Relaxed structures from a DFT study of interstitial O near the interface of amorphous SiO2 on amorphous InGaZnO4

They can include metastable forms and reference structures, such as a clean host or a free molecule. Learned potentials proposed many of the starting structures, and made any amorphous part.

A periodic cell (Ga20In20O151Si35Zn20), relaxed in r2SCAN:
246
Lattice="11 0 0 0 11 0 0 0 26.3236" pbc="T T T"
O 6.909 4.534 0.017
O 4.752 10.285 0.032
Si 9.315 10.077 0.108
O 7.625 9.971 0.172
O 9.77 0.547 0.449
O 6.733 1.883 0.389
O 4.651 3.767 0.549
Zn 0.494 5.754 0.548
O 1.568 7.465 0.527
Zn 8.871 2.159 0.606
Ga 6.27 0.153 0.705
O 2.203 2.49 0.712
O 2.1 10.408 0.798
In 5.454 5.785 0.99
O 9.596 6.003 0.978
O 6.701 7.45 1.153
O 10.002 9.033 1.171
In 8.688 7.526 1.927
Ga 0.925 8.73 1.881
Zn 3.058 3.874 1.975
In 1.89 1.007 2.175
O 9.068 3.258 2.182
O 1.109 4.731 2.168
O 6.008 10.76 2.459
O 4.381 5.362 2.735
Zn 4.588 9.364 2.698
O 2.718 8.446 2.847
Ga 10.707 3.655 2.887
O 5.997 2.806 3.046
O 10.946 7.513 3.08
O 0.738 10.25 3.121
O 0.422 2.016 3.281
O 3.488 10.935 3.312
Zn 7.858 2.394 3.365
O 3.121 2.54 3.455
Zn 3.722 6.964 3.738
O 8.149 8.475 3.694
Zn 0.861 5.962 3.815
Zn 7.344 10.189 3.78
Ga 5.667 4.433 3.874
O 7.101 5.592 3.927
In 4.989 1.238 3.969
O 8.51 0.71 4.1
Ga 2.24 9.847 4.151
O 5.162 8.215 4.27
In 10.593 0.585 4.545
O 10.455 4.643 4.488
In 9.936 8.148 4.818
O 2.405 6.223 4.932
Zn 6.846 7.329 4.913
Ga 2.541 2.216 5.191
O 6.114 10.875 5.221
O 1.714 0.57 5.383
O 6.954 3.218 5.45
In 8.438 4.805 5.43
O 4.76 4.688 5.475
O 2.653 9.053 5.725
O 10.445 9.894 5.736
O 9.192 2.542 5.811
O 4.241 1.887 5.921
O 8.608 6.884 5.897
Zn 4.983 9.28 5.978
In 7.612 1.155 6.199
O 0.191 7.073 6.158
O 10.519 2.029 6.264
O 1.955 3.621 6.288
Ga 3.159 5.073 6.252
Zn 0.048 3.985 6.379
Ga 1.887 7.589 6.548
Ga 5.596 3.587 6.784
O 6.212 7.945 6.948
In 1.995 10.55 7.259
O 9.524 4.823 7.351
O 2.978 6.418 7.464
Ga 9.958 6.7 7.525
O 8.068 10.586 7.494
O 6.136 1.865 7.632
Zn 9.966 9.956 7.623
O 4.254 10.172 7.573
Ga 4.508 0.993 7.696
O 6.654 4.931 7.688
Ga 7.48 8.876 7.897
O 4.058 3.957 7.966
O 2.748 1.314 8.225
O 1.604 8.692 8.213
O 9.198 8.225 8.28
O 0.292 0.073 8.422
Zn 10.389 1.764 8.401
Zn 5.71 6.611 8.404
O 8.542 2.237 8.487
Ga 2.451 3.095 8.494
Ga 7.99 4.018 8.641
O 0.616 3.344 8.762
O 0.333 6.268 8.823
Ga 6.892 1.44 9.39
In 2.29 6.996 9.426
O 4.369 7.63 9.494
O 6.833 9.067 9.623
O 5.061 0.716 9.685
Ga 10.781 4.754 9.66
In 4.757 9.618 9.745
O 6.66 3.273 9.944
Zn 4.89 4.118 9.902
O 8.947 4.927 9.957
Zn 0.931 9.658 9.966
O 3.174 3.058 10.289
O 6.252 6.055 10.456
O 3.45 5.588 10.608
O 2.849 10.133 10.736
O 10.324 10.329 10.828
O 7.692 0.667 10.862
In 8.379 9.591 10.909
In 3.167 1.136 10.981
O 1.392 8.028 11.116
Ga 7.915 5.841 11.246
O 0.532 4.99 11.338
Ga 4.76 6.736 11.34
O 9.767 2.516 11.414
Zn 2.357 4.28 11.55
O 8.947 7.309 11.666
Ga 10.579 0.895 11.805
In 7.734 2.644 11.815
O 1.277 1.603 11.95
O 4.756 8.503 12.049
O 5.704 2.503 12.359
In 0.152 6.912 12.364
Zn 10.555 3.841 12.605
O 7.612 4.632 12.604
In 2.695 8.946 12.735
O 7.577 9.467 12.835
O 3.6 1.103 13.067
O 4.569 5.716 13.091
O 9.925 0.057 13.386
O 2.189 6.871 13.408
Si 5.105 1.53 13.547
O 2.448 4.171 13.479
Ga 5.756 9.194 13.533
O 10.224 5.505 13.644
Zn 8.512 7.893 13.567
O 5.929 0.128 13.66
Zn 7.91 0.205 13.694
O 10.407 8.398 13.692
O 1.368 10.18 13.761
In 5.958 4.214 13.909
Si 3.115 5.626 13.911
In 1.889 2.026 13.982
O 8.209 2.095 14.008
O 10.848 2.689 14.138
Si 10.831 9.898 14.135
O 6.636 7.746 14.404
O 4.076 9.212 14.514
O 5.098 2.526 14.794
Si 9.456 2.548 14.971
Si 9.752 5.452 15.19
O 8.651 6.65 15.416
O 9.077 4.027 15.531
O 3.424 5.652 15.499
O 6.356 5.293 15.55
Si 6.995 6.727 15.631
O 10.356 10.037 15.694
O 2.106 2.02 15.962
O 0.035 5.678 16.13
Si 4.05 9.688 16.082
O 9.71 1.551 16.215
O 5.377 10.588 16.28
O 2.737 10.516 16.5
O 7.892 10.756 16.482
Si 9.496 0.009 16.652
Si 3.593 5.117 17.024
Si 2.469 1.005 17.13
O 4.398 3.74 17.07
O 6.647 7.408 17.051
O 4.211 8.455 17.102
Si 6.506 0.181 17.248
O 6.316 1.781 17.39
O 2.093 4.945 17.636
Si 0.577 5.505 17.63
Si 4.965 2.521 17.934
Si 5.255 7.5 17.882
O 3.789 1.412 17.998
O 4.452 6.11 17.982
O 1.268 0.942 18.211
O 9.931 10.756 18.178
O 0.557 6.994 18.279
O 10.591 4.538 18.484
O 6.451 10.537 18.735
Si 10.925 0.706 19.044
O 10.075 2.062 19.291
O 5.729 8.077 19.331
O 5.359 3.075 19.414
O 2.595 8.1 19.603
Si 1.147 7.379 19.719
Si 10.348 3.573 19.758
Si 5.856 9.604 19.906
O 4.329 9.959 20.336
O 3.131 4.013 20.429
O 0.291 0.029 20.456
O 0.157 8.396 20.495
O 1.335 6.026 20.572
O 0.665 3.512 20.683
Si 4.712 3.839 20.663
O 9.121 4.115 20.692
O 5.284 5.346 20.862
Si 3.327 8.813 20.868
Si 1.783 4.574 21.092
Si 0.607 9.72 21.33
O 6.713 9.768 21.259
O 4.055 7.644 21.743
O 2.175 9.561 21.721
O 4.963 2.994 22.02
Si 5.029 6.393 22.067
Si 8.828 3.95 22.274
O 6.493 6.952 22.419
O 7.544 3.013 22.519
O 1.938 4.718 22.689
O 10.822 9.821 22.717
Si 6.745 10.349 22.79
O 6.066 0.818 22.892
O 8.911 8.027 22.852
Si 6.111 2.419 22.995
O 10.163 3.395 22.996
O 8.548 5.391 23.026
O 8.327 10.594 23.1
Si 7.863 6.867 23.225
O 4.395 5.549 23.328
Si 9.434 9.469 23.414
O 6.093 9.341 23.849
Si 2.95 5.03 23.895
O 5.793 2.899 24.513
Si 10.581 3.416 24.566
O 0.747 2.328 24.821
O 2.995 3.648 24.755
O 2.401 6.295 24.764
O 7.588 6.904 24.833
O 9.701 9.423 24.998
O 2.984 0.883 25.104
O 10.923 4.91 25.145
O 2.848 9.041 25.074
O 9.149 3.153 25.322
Si 2.263 2.338 25.415
In 8.723 5.252 25.63
Si 2.783 7.541 25.731
In 6.204 8.429 25.654
Si 3.153 10.442 25.881
Si 5.961 3.213 26.091
O 4.332 7.264 26.236

A periodic cell (Ga20In20O151Si35Zn20), relaxed in r2SCAN:
246
Lattice="11 0 0 0 11 0 0 0 26.3236" pbc="T T T"
Si 9.319 10.092 0.094
O 4.732 10.275 0.087
O 7.624 9.968 0.162
O 9.744 0.575 0.392
O 6.703 1.894 0.398
O 4.64 3.772 0.544
O 1.559 7.465 0.491
Zn 8.831 2.166 0.625
Zn 0.457 5.791 0.566
Ga 6.279 0.154 0.724
O 2.203 2.463 0.713
O 2.054 10.386 0.79
In 5.425 5.806 0.942
O 9.554 6.051 0.967
O 6.649 7.489 1.145
O 10.019 9.076 1.18
Zn 3.01 3.886 1.913
In 8.645 7.6 1.869
Ga 0.97 8.736 1.87
In 1.889 0.978 2.205
O 8.962 3.313 2.167
O 1.054 4.714 2.155
O 6.079 10.769 2.485
Zn 4.667 9.335 2.616
O 4.321 5.393 2.674
Ga 10.654 3.614 2.803
O 2.797 8.406 2.756
O 0.255 1.918 3.066
O 0.032 7.468 3.059
O 5.949 2.804 3.178
O 0.815 10.203 3.201
O 3.517 10.918 3.241
Zn 7.816 2.486 3.441
O 3.09 2.592 3.408
O 8.212 8.551 3.654
Ga 5.563 4.493 3.781
Zn 3.72 6.982 3.792
O 7.044 5.584 3.892
Zn 0.85 5.878 3.874
Zn 7.358 10.235 3.902
In 5.016 1.141 4.01
Ga 2.366 9.701 4.137
O 8.463 0.826 4.216
O 5.242 8.184 4.167
In 10.541 0.615 4.549
O 10.413 4.482 4.485
In 10.016 8.175 4.749
Zn 6.892 7.378 4.841
O 2.455 6.074 4.929
Ga 2.695 2.525 5.175
In 8.446 4.912 5.35
O 6.105 10.834 5.307
O 1.449 1.187 5.436
O 4.782 4.578 5.452
O 2.252 0.002 5.604
O 7.283 3.159 5.583
O 2.939 8.752 5.615
O 10.532 9.883 5.704
O 8.64 6.937 5.801
O 4.297 1.941 5.908
Zn 4.988 9.22 5.969
O 0.235 7.011 6.08
O 10.029 1.872 6.279
Zn 10.883 3.627 6.345
In 7.91 1.238 6.36
O 1.896 3.696 6.388
Ga 3.237 5.054 6.354
Ga 1.944 7.502 6.498
Ga 5.679 3.526 6.744
O 6.238 7.926 6.948
O 9.47 4.771 7.279
O 3.115 6.452 7.485
Ga 10.04 6.617 7.48
O 8.181 10.512 7.486
Ga 4.535 0.963 7.637
O 6.151 1.828 7.626
Zn 10.065 9.832 7.58
O 4.302 10.129 7.649
In 2.119 10.401 7.571
O 6.614 4.927 7.674
O 4.049 3.923 7.923
Ga 7.54 8.83 7.881
O 2.797 1.298 8.229
O 9.248 8.12 8.239
O 1.533 8.538 8.158
Zn 10.359 1.642 8.311
Ga 2.404 3.069 8.441
Zn 5.662 6.629 8.382
O 8.5 2.23 8.482
O 0.314 10.97 8.511
Ga 7.981 4.04 8.605
O 0.556 3.219 8.765
O 0.401 6.117 8.752
Ga 6.839 1.479 9.427
In 2.292 6.957 9.424
O 4.355 7.657 9.535
O 6.878 9.066 9.608
O 5.057 0.723 9.73
Ga 10.782 4.661 9.661
In 4.817 9.626 9.809
O 6.638 3.311 9.939
Zn 4.855 4.119 9.851
O 8.952 4.929 9.925
Zn 0.87 9.655 10.084
O 3.128 3.067 10.248
O 6.27 6.104 10.437
O 3.475 5.576 10.602
O 2.819 10.14 10.705
O 7.675 0.707 10.883
In 8.355 9.642 10.926
O 10.288 10.36 10.906
In 3.151 1.149 10.956
O 1.376 8.014 11.099
Ga 7.924 5.858 11.217
O 0.529 4.991 11.329
Ga 4.774 6.75 11.33
O 9.762 2.553 11.432
Zn 2.357 4.28 11.539
O 8.958 7.315 11.669
Ga 10.565 0.938 11.849
In 7.731 2.683 11.821
O 1.272 1.622 11.963
O 4.762 8.538 12.049
O 5.704 2.53 12.361
In 0.129 6.919 12.36
Zn 10.565 3.863 12.626
O 7.606 4.668 12.594
In 2.695 8.952 12.738
O 7.572 9.491 12.852
O 3.599 1.111 13.043
O 4.566 5.749 13.088
O 9.921 0.091 13.433
O 2.182 6.888 13.397
Si 5.096 1.55 13.538
O 2.45 4.19 13.469
Ga 5.754 9.218 13.548
Zn 8.503 7.902 13.561
O 5.924 0.152 13.67
Zn 7.903 0.232 13.722
O 10.226 5.519 13.655
O 10.397 8.415 13.691
O 1.362 10.183 13.752
In 5.948 4.234 13.899
Si 3.112 5.645 13.903
In 1.901 2.047 13.983
O 8.205 2.126 14.016
Si 10.827 9.909 14.146
O 10.852 2.704 14.15
O 6.628 7.757 14.401
O 4.069 9.221 14.517
O 5.066 2.55 14.782
Si 9.458 2.563 14.981
Si 9.749 5.469 15.2
O 8.643 6.664 15.418
O 9.084 4.042 15.547
O 6.353 5.302 15.546
O 3.417 5.665 15.493
Si 6.988 6.738 15.628
O 10.368 10.037 15.712
O 2.103 2.033 15.962
O 0.032 5.705 16.137
Si 4.042 9.696 16.086
O 9.708 1.557 16.219
O 5.376 10.587 16.279
O 2.731 10.53 16.501
O 7.891 10.762 16.477
Si 9.497 0.015 16.656
Si 3.586 5.125 17.017
O 6.635 7.419 17.047
Si 2.463 1.018 17.131
O 4.392 3.749 17.063
O 4.197 8.464 17.106
Si 6.505 0.185 17.245
O 6.31 1.786 17.379
O 2.087 4.952 17.63
Si 0.574 5.518 17.635
Si 4.963 2.531 17.927
Si 5.245 7.508 17.881
O 3.785 1.423 17.999
O 4.445 6.116 17.977
O 1.259 0.954 18.209
O 9.922 10.765 18.185
O 0.561 7.003 18.289
O 10.585 4.548 18.485
O 6.447 10.544 18.733
Si 10.918 0.717 19.047
O 10.064 2.071 19.291
O 5.723 8.083 19.328
O 5.365 3.089 19.403
O 2.598 8.105 19.616
Si 1.149 7.384 19.73
Si 10.342 3.581 19.757
Si 5.857 9.608 19.905
O 4.334 9.964 20.348
O 3.129 4.018 20.404
O 0.29 0.038 20.456
O 0.16 8.402 20.504
Si 4.709 3.85 20.65
O 1.334 6.028 20.579
O 0.664 3.509 20.673
O 9.123 4.128 20.698
O 5.275 5.359 20.856
Si 3.328 8.821 20.881
Si 1.784 4.569 21.081
Si 0.606 9.73 21.334
O 6.726 9.768 21.251
O 2.174 9.574 21.726
O 4.05 7.649 21.757
O 4.957 3.005 22.007
Si 5.022 6.395 22.071
Si 8.827 3.959 22.28
O 6.487 6.954 22.422
O 7.537 3.029 22.517
O 1.944 4.688 22.677
O 10.815 9.833 22.716
O 8.904 8.032 22.844
Si 6.74 10.359 22.779
O 6.066 0.829 22.858
Si 6.104 2.427 22.981
O 10.157 3.401 23.006
O 8.545 5.399 23.036
O 8.318 10.595 23.114
Si 7.858 6.875 23.227
O 4.393 5.537 23.325
Si 9.429 9.47 23.415
O 6.059 9.366 23.834
Si 2.944 5.019 23.886
O 5.776 2.887 24.503
Si 10.57 3.415 24.58
O 2.38 6.299 24.72
O 0.738 2.327 24.825
O 2.984 3.646 24.763
O 7.58 6.923 24.834
O 9.702 9.406 24.997
O 2.979 0.873 25.111
O 2.846 9.049 25.058
O 10.909 4.909 25.165
O 9.134 3.155 25.331
Si 2.254 2.329 25.419
In 8.71 5.254 25.625
In 6.181 8.448 25.629
Si 2.767 7.539 25.692
Si 3.134 10.434 25.895
Si 5.943 3.216 26.077
O 4.322 7.257 26.172
O 6.881 4.548 26.307

A periodic cell (Ga20In20O151Si35Zn20, charge +1, net moment 1 μB), relaxed in r2SCAN:
246
Lattice="11 0 0 0 11 0 0 0 26.3236" pbc="T T T"
O 4.736 10.296 0.037
Si 9.309 10.105 0.122
O 7.617 9.983 0.17
O 6.717 1.916 0.399
O 9.738 0.562 0.547
O 4.639 3.783 0.545
O 1.545 7.47 0.508
Zn 8.844 2.187 0.631
Zn 0.453 5.766 0.566
Ga 6.264 0.178 0.673
O 2.185 2.537 0.7
O 2.078 10.437 0.782
In 5.406 5.813 0.912
O 9.549 6.024 0.973
O 6.632 7.492 1.159
O 9.988 9.03 1.167
In 8.627 7.552 1.897
Ga 0.9 8.705 1.87
Zn 3.015 3.903 1.963
In 1.881 1.031 2.137
O 9.03 3.292 2.209
O 1.06 4.751 2.209
O 6.011 10.819 2.442
O 4.324 5.421 2.682
Zn 4.604 9.383 2.656
O 2.707 8.466 2.815
Ga 10.676 3.656 2.902
O 5.959 2.882 3.11
O 10.939 7.499 3.095
O 0.725 10.224 3.115
O 0.394 2.004 3.24
O 3.48 10.95 3.264
Zn 7.814 2.538 3.446
O 3.09 2.562 3.444
Zn 3.669 7.002 3.721
O 8.149 8.551 3.667
Zn 7.365 10.276 3.733
Ga 5.588 4.545 3.804
In 4.962 1.259 3.93
O 7.057 5.649 3.948
Zn 0.813 5.945 3.884
Ga 2.259 9.854 4.122
O 8.509 0.834 4.18
O 5.127 8.244 4.253
In 10.599 0.52 4.449
O 10.39 4.563 4.561
In 9.936 8.207 4.798
O 2.41 6.204 4.94
Zn 6.827 7.419 4.892
Ga 2.535 2.233 5.186
O 6.092 10.871 5.18
O 1.712 0.579 5.353
O 7.157 3.18 5.515
O 4.782 4.664 5.461
In 8.4 4.929 5.458
O 2.623 9.076 5.712
O 10.373 9.947 5.776
O 4.249 1.901 5.894
O 8.592 6.985 5.891
Zn 4.948 9.287 5.971
O 0.187 7.096 6.122
In 7.567 1.082 6.184
O 10.633 1.961 6.173
O 9.358 2.378 6.313
O 1.95 3.634 6.301
Ga 3.187 5.073 6.274
Zn 0.051 4.009 6.503
Ga 1.884 7.604 6.538
Ga 5.63 3.571 6.746
O 6.198 7.96 6.95
In 1.906 10.591 7.254
O 9.503 4.897 7.351
O 2.98 6.444 7.46
Ga 9.964 6.779 7.511
O 6.124 1.869 7.604
O 4.236 10.174 7.56
O 7.986 10.617 7.583
Ga 4.484 0.992 7.664
O 6.662 4.938 7.654
Zn 9.905 10.088 7.674
O 4.054 3.961 7.932
Ga 7.463 8.87 7.924
O 2.725 1.323 8.174
O 1.575 8.731 8.197
O 9.204 8.284 8.285
Zn 5.708 6.613 8.399
O 0.235 0.157 8.527
O 8.555 2.262 8.547
Ga 2.427 3.097 8.462
O 0.576 3.369 8.736
Ga 7.967 4.038 8.658
O 0.347 6.318 8.786
Zn 10.325 1.768 9.166
Ga 6.854 1.432 9.361
In 2.306 7.023 9.421
O 4.375 7.628 9.488
Ga 10.787 4.822 9.621
O 5.037 0.723 9.655
O 6.82 9.031 9.654
In 4.752 9.619 9.725
O 6.636 3.269 9.928
Zn 4.868 4.111 9.877
O 8.961 4.909 9.968
Zn 0.919 9.653 9.979
O 3.145 3.043 10.257
O 6.272 6.049 10.449
O 3.469 5.579 10.582
O 2.853 10.125 10.729
O 7.678 0.642 10.803
In 8.365 9.573 10.942
O 10.326 10.293 10.902
In 3.186 1.128 10.982
O 1.393 8.014 11.111
O 9.838 2.365 11.262
O 0.542 4.978 11.301
Ga 7.925 5.822 11.258
Ga 4.778 6.723 11.335
Zn 2.374 4.285 11.531
O 8.955 7.289 11.677
In 7.761 2.566 11.791
Ga 10.646 0.796 11.958
O 1.308 1.574 11.972
O 4.764 8.485 12.045
O 5.726 2.454 12.341
In 0.171 6.89 12.378
Zn 10.573 3.788 12.511
O 7.657 4.553 12.569
In 2.712 8.93 12.734
O 7.594 9.447 12.874
O 3.616 1.069 13.062
O 4.593 5.685 13.07
O 2.216 6.848 13.384
Si 5.122 1.495 13.538
O 2.468 4.158 13.458
Ga 5.76 9.156 13.538
O 9.92 10.989 13.484
O 10.251 5.443 13.608
Zn 8.52 7.859 13.58
O 5.938 0.093 13.667
O 10.422 8.333 13.743
O 1.364 10.132 13.762
Zn 7.901 0.14 13.859
In 5.983 4.173 13.88
Si 3.143 5.609 13.901
In 1.946 2.052 13.995
O 8.239 2.058 13.952
O 10.849 2.629 14.028
Si 10.851 9.823 14.203
O 6.625 7.689 14.385
O 4.08 9.189 14.511
O 5.102 2.502 14.775
Si 9.488 2.511 14.92
Si 9.775 5.415 15.156
O 8.653 6.598 15.371
O 9.119 3.98 15.497
O 6.375 5.233 15.532
O 3.442 5.636 15.486
Si 6.999 6.675 15.612
O 10.392 9.965 15.764
O 2.08 2.008 15.973
O 0.045 5.671 16.103
Si 4.057 9.672 16.08
O 9.767 1.512 16.153
O 5.385 10.575 16.264
O 7.901 10.781 16.402
O 2.744 10.505 16.49
Si 9.513 10.993 16.65
Si 3.595 5.104 17.017
O 6.661 7.362 17.03
Si 2.458 0.986 17.135
O 4.385 3.719 17.055
O 4.235 8.441 17.095
Si 6.517 0.175 17.222
O 6.308 1.77 17.384
O 2.09 4.95 17.618
Si 0.578 5.521 17.613
Si 4.956 2.51 17.933
Si 5.275 7.478 17.872
O 3.779 1.4 18
O 4.463 6.092 17.971
O 1.246 0.903 18.201
O 0.569 7.016 18.244
O 9.875 10.788 18.196
O 10.581 4.572 18.475
O 6.506 10.505 18.696
Si 10.899 0.726 19.049
O 10.071 2.099 19.269
O 5.761 8.061 19.313
O 5.354 3.079 19.405
O 2.607 8.113 19.572
Si 10.341 3.606 19.75
Si 1.153 7.402 19.687
Si 5.888 9.593 19.877
O 4.359 9.963 20.284
O 3.13 4.04 20.401
O 0.255 0.061 20.467
O 1.33 6.049 20.543
O 0.169 8.426 20.462
Si 4.707 3.857 20.648
O 0.661 3.534 20.668
O 9.12 4.148 20.695
Si 3.34 8.835 20.83
O 5.288 5.362 20.852
Si 1.781 4.599 21.064
O 6.733 9.771 21.236
Si 0.614 9.742 21.312
O 4.062 7.67 21.717
O 2.191 9.601 21.672
O 4.947 3.018 22.011
Si 5.03 6.417 22.05
Si 8.822 3.981 22.276
O 6.495 6.972 22.413
O 7.529 3.058 22.52
O 1.934 4.737 22.662
O 10.848 9.814 22.714
O 6.079 0.84 22.844
Si 6.762 10.373 22.758
O 8.915 8.053 22.881
Si 6.101 2.438 22.975
O 10.15 3.417 23.005
O 8.548 5.418 23.052
O 8.343 10.621 23.073
Si 7.857 6.899 23.232
O 4.388 5.581 23.316
Si 9.45 9.503 23.412
O 6.101 9.383 23.831
Si 2.937 5.064 23.867
O 5.77 2.887 24.504
Si 10.57 3.424 24.572
O 2.982 3.691 24.747
O 2.369 6.332 24.72
O 0.742 2.34 24.814
O 7.566 6.936 24.841
O 9.719 9.507 24.999
O 2.991 0.922 25.109
O 2.816 9.077 25.059
O 10.911 4.916 25.163
O 9.143 3.155 25.337
Si 2.259 2.376 25.401
In 8.71 5.265 25.602
In 6.18 8.46 25.626
Si 2.748 7.568 25.695
Si 3.136 10.47 25.869
Si 5.945 3.23 26.071
O 4.301 7.293 26.188
O 6.884 4.561 26.303

A periodic cell (Ga20In20O151Si35Zn20, charge +1, net moment 1 μB), relaxed in r2SCAN:
246
Lattice="11 0 0 0 11 0 0 0 26.3236" pbc="T T T"
O 4.737 10.297 0.036
Si 9.31 10.105 0.122
O 7.617 9.984 0.17
O 6.717 1.917 0.399
O 9.738 0.562 0.547
O 4.64 3.784 0.545
O 1.545 7.471 0.508
Zn 8.845 2.188 0.631
Zn 0.453 5.767 0.566
Ga 6.265 0.179 0.673
O 2.186 2.538 0.7
O 2.08 10.438 0.782
In 5.407 5.813 0.912
O 9.549 6.024 0.973
O 6.633 7.492 1.159
O 9.988 9.03 1.168
In 8.627 7.552 1.897
Ga 0.9 8.705 1.871
Zn 3.015 3.903 1.963
In 1.882 1.032 2.137
O 9.03 3.293 2.209
O 1.06 4.751 2.209
O 6.012 10.819 2.441
O 4.324 5.422 2.683
Zn 4.605 9.383 2.657
O 2.707 8.467 2.816
Ga 10.676 3.657 2.901
O 5.959 2.883 3.11
O 10.94 7.499 3.095
O 0.726 10.224 3.115
O 0.394 2.004 3.238
O 3.481 10.951 3.264
Zn 7.815 2.539 3.447
O 3.09 2.562 3.444
Zn 3.669 7.003 3.722
O 8.149 8.551 3.667
Zn 7.366 10.276 3.732
Ga 5.588 4.546 3.804
In 4.963 1.259 3.929
O 7.057 5.65 3.949
Zn 0.814 5.945 3.884
Ga 2.259 9.855 4.122
O 8.51 0.835 4.18
O 5.127 8.244 4.253
In 10.6 0.52 4.448
O 10.39 4.563 4.561
In 9.937 8.208 4.798
O 2.411 6.203 4.941
Zn 6.827 7.419 4.892
Ga 2.536 2.233 5.187
O 6.092 10.871 5.18
O 1.712 0.58 5.352
O 7.159 3.179 5.515
O 4.782 4.663 5.462
In 8.4 4.929 5.46
O 2.624 9.076 5.712
O 10.372 9.948 5.777
O 4.25 1.901 5.894
O 8.593 6.986 5.891
Zn 4.948 9.287 5.971
O 0.188 7.096 6.121
In 7.568 1.081 6.184
O 10.633 1.964 6.17
O 9.359 2.376 6.317
O 1.951 3.634 6.301
Ga 3.188 5.073 6.275
Zn 0.052 4.01 6.501
Ga 1.885 7.604 6.538
Ga 5.631 3.571 6.747
O 6.199 7.96 6.95
In 1.907 10.591 7.255
O 9.504 4.898 7.351
O 2.981 6.445 7.46
Ga 9.964 6.778 7.511
O 6.125 1.868 7.604
O 4.237 10.175 7.561
O 7.987 10.617 7.584
Ga 4.485 0.992 7.665
O 6.663 4.938 7.653
Zn 9.906 10.087 7.675
O 4.054 3.961 7.932
Ga 7.464 8.871 7.925
O 2.726 1.323 8.174
O 1.575 8.731 8.197
O 9.205 8.284 8.286
Zn 5.708 6.614 8.399
O 0.236 0.158 8.526
Ga 2.427 3.097 8.462
O 8.555 2.263 8.552
O 0.576 3.369 8.737
Ga 7.966 4.038 8.66
O 0.348 6.318 8.786
Zn 10.325 1.767 9.166
Ga 6.855 1.432 9.362
In 2.306 7.024 9.421
O 4.375 7.628 9.489
Ga 10.787 4.821 9.621
O 5.036 0.724 9.656
O 6.821 9.033 9.655
In 4.752 9.619 9.726
O 6.635 3.269 9.929
Zn 4.867 4.111 9.878
O 8.961 4.91 9.968
Zn 0.919 9.654 9.98
O 3.145 3.044 10.257
O 6.273 6.051 10.449
O 3.469 5.579 10.583
O 2.853 10.126 10.729
O 7.677 0.642 10.805
In 8.366 9.573 10.943
O 10.325 10.295 10.901
In 3.186 1.129 10.983
O 1.393 8.015 11.111
O 9.838 2.366 11.264
O 0.541 4.979 11.302
Ga 7.925 5.823 11.258
Ga 4.778 6.724 11.335
Zn 2.374 4.286 11.532
O 8.954 7.291 11.677
In 7.76 2.567 11.791
Ga 10.646 0.798 11.958
O 1.308 1.576 11.973
O 4.763 8.486 12.045
O 5.725 2.456 12.342
In 0.17 6.891 12.378
Zn 10.572 3.789 12.512
O 7.656 4.555 12.57
In 2.712 8.931 12.734
O 7.594 9.449 12.874
O 3.616 1.07 13.063
O 4.592 5.686 13.07
O 2.216 6.849 13.384
Si 5.122 1.496 13.539
O 2.467 4.159 13.458
Ga 5.76 9.158 13.539
O 9.92 10.99 13.483
O 10.249 5.445 13.608
Zn 8.52 7.86 13.581
O 5.938 0.095 13.668
O 10.422 8.334 13.743
O 1.364 10.134 13.761
Zn 7.902 0.141 13.857
In 5.983 4.174 13.881
Si 3.143 5.61 13.901
In 1.945 2.054 13.995
O 8.239 2.059 13.953
O 10.849 2.631 14.029
Si 10.851 9.825 14.203
O 6.624 7.689 14.384
O 4.08 9.19 14.512
O 5.102 2.504 14.775
Si 9.487 2.513 14.921
Si 9.774 5.417 15.156
O 8.653 6.601 15.372
O 9.118 3.982 15.498
O 6.375 5.234 15.533
O 3.442 5.638 15.486
Si 6.998 6.676 15.612
O 10.391 9.967 15.764
O 2.08 2.011 15.973
O 0.044 5.672 16.103
Si 4.056 9.674 16.08
O 9.766 1.514 16.154
O 5.385 10.576 16.264
O 7.901 10.782 16.404
O 2.744 10.508 16.489
Si 9.513 10.995 16.65
Si 3.595 5.106 17.017
O 6.659 7.365 17.029
Si 2.459 0.989 17.135
O 4.385 3.721 17.056
O 4.232 8.443 17.096
Si 6.517 0.176 17.223
O 6.309 1.771 17.383
O 2.09 4.951 17.618
Si 0.578 5.523 17.613
Si 4.957 2.511 17.933
Si 5.273 7.48 17.872
O 3.78 1.401 18
O 4.463 6.094 17.971
O 1.247 0.906 18.202
O 0.57 7.018 18.243
O 9.877 10.79 18.196
O 10.582 4.574 18.475
O 6.505 10.509 18.697
Si 10.9 0.728 19.049
O 10.072 2.1 19.269
O 5.761 8.063 19.312
O 5.355 3.08 19.405
O 2.608 8.115 19.572
Si 10.341 3.607 19.75
Si 1.155 7.404 19.687
Si 5.889 9.595 19.877
O 4.359 9.965 20.286
O 3.13 4.039 20.401
O 0.255 0.062 20.467
O 1.333 6.05 20.541
O 0.17 8.427 20.462
Si 4.708 3.857 20.648
O 0.661 3.535 20.669
O 9.121 4.149 20.696
Si 3.341 8.837 20.831
O 5.287 5.363 20.852
Si 1.782 4.599 21.064
O 6.734 9.772 21.236
Si 0.614 9.743 21.313
O 4.063 7.671 21.718
O 2.192 9.603 21.673
O 4.949 3.018 22.011
Si 5.03 6.418 22.05
Si 8.823 3.982 22.276
O 6.496 6.973 22.411
O 7.531 3.058 22.52
O 1.935 4.739 22.661
O 10.848 9.814 22.714
O 6.08 0.84 22.846
Si 6.763 10.374 22.759
O 8.916 8.053 22.881
Si 6.102 2.439 22.975
O 10.151 3.418 23.005
O 8.549 5.419 23.052
O 8.344 10.621 23.074
Si 7.857 6.9 23.232
O 4.389 5.583 23.317
Si 9.451 9.504 23.412
O 6.101 9.382 23.831
Si 2.938 5.065 23.867
O 5.772 2.889 24.504
Si 10.571 3.425 24.573
O 2.982 3.692 24.747
O 2.369 6.333 24.721
O 0.743 2.34 24.814
O 7.566 6.936 24.841
O 9.72 9.506 25
O 2.993 0.923 25.108
O 2.817 9.078 25.059
O 10.912 4.917 25.164
O 9.143 3.155 25.337
Si 2.26 2.377 25.4
In 8.71 5.266 25.602
In 6.18 8.461 25.627
Si 2.748 7.569 25.695
Si 3.137 10.472 25.869
Si 5.945 3.231 26.071
O 4.301 7.294 26.189
O 6.885 4.561 26.304
